Relaxed structures: Pnma YScO3(001) on Fd-3m Co3O4(110)

1 cell of YScO3(001) on 1 of Co3O4(110), with [100] along [1-10]; the film is strained by +1.7% and −0.7% in the plane and −0.3% along its normal. The learned potential PET-MAD placed the film on the substrate, for up to three pairs of terminations. DFT then relaxed up to 6 Å on each side of the interface, with the rest of the substrate held and the rest of the film rigid, and the same atoms of each slab alone.

The strained slab of Pnma YScO3(001) alone (42 O, 14 Sc and 14 Y atoms), relaxed in r2SCAN+rVV10:
70
Lattice="5.6737 0 0 0 8.0238 0 0 0 32" pbc="T T F"
O 5.393 0.672 7.144
O 5.393 5.077 7.144
O 1.454 2.874 7.422
Sc 1.574 0.916 7.926
Y 4.89 2.875 7.922
Sc 1.574 4.832 7.927
Y 4.42 6.887 7.852
O 2.135 6.887 8.218
O 3.413 1.434 8.978
O 3.412 4.316 8.978
O 0.693 1.331 9.664
O 0.692 4.416 9.664
O 4.942 6.886 9.93
Y 2.131 2.874 10.443
Sc 4.575 0.888 10.612
Sc 4.575 4.861 10.612
Y 1.41 6.887 10.72
O 4.287 2.875 11.298
O 2.881 0.279 11.643
O 2.881 5.471 11.643
O 0.04 0.32 12.27
O 0.041 5.43 12.27
O 1.458 2.875 12.601
Y 4.262 6.887 13.185
Sc 1.778 0.869 13.298
Sc 1.777 4.88 13.298
Y 4.967 2.875 13.411
O 2.097 6.887 13.994
O 3.514 1.419 14.326
O 3.514 4.331 14.326
O 0.677 1.42 14.97
O 0.677 4.33 14.97
O 4.934 6.887 15.303
Y 2.13 2.875 15.886
Sc 4.614 0.87 15.999
Sc 4.615 4.879 15.999
Y 1.425 6.887 16.111
O 4.295 2.875 16.695
O 2.876 0.32 17.027
O 2.879 5.431 17.027
O 0.04 0.32 17.672
O 0.041 5.43 17.671
O 1.458 2.875 18.003
Y 4.262 6.887 18.587
Sc 1.778 0.869 18.7
Sc 1.777 4.88 18.699
Y 4.967 2.875 18.812
O 2.097 6.887 19.396
O 3.514 1.419 19.728
O 3.514 4.331 19.728
O 0.675 1.465 20.347
O 0.675 4.288 20.347
O 4.947 6.887 20.692
Y 2.142 2.877 21.277
Sc 4.657 0.848 21.385
Sc 4.655 4.899 21.386
Y 1.43 6.882 21.565
O 4.289 2.874 22.061
O 2.874 0.4 22.345
O 2.868 5.334 22.342
O 0.147 0.3 23.007
O 0.141 5.446 23.01
O 1.419 2.874 23.802
Sc 1.99 0.82 24.083
Y 4.808 2.877 24.141
Sc 1.989 4.928 24.088
Y 4.352 6.89 24.066
O 2.101 6.886 24.585
O 3.851 1.059 24.862
O 3.849 4.689 24.865
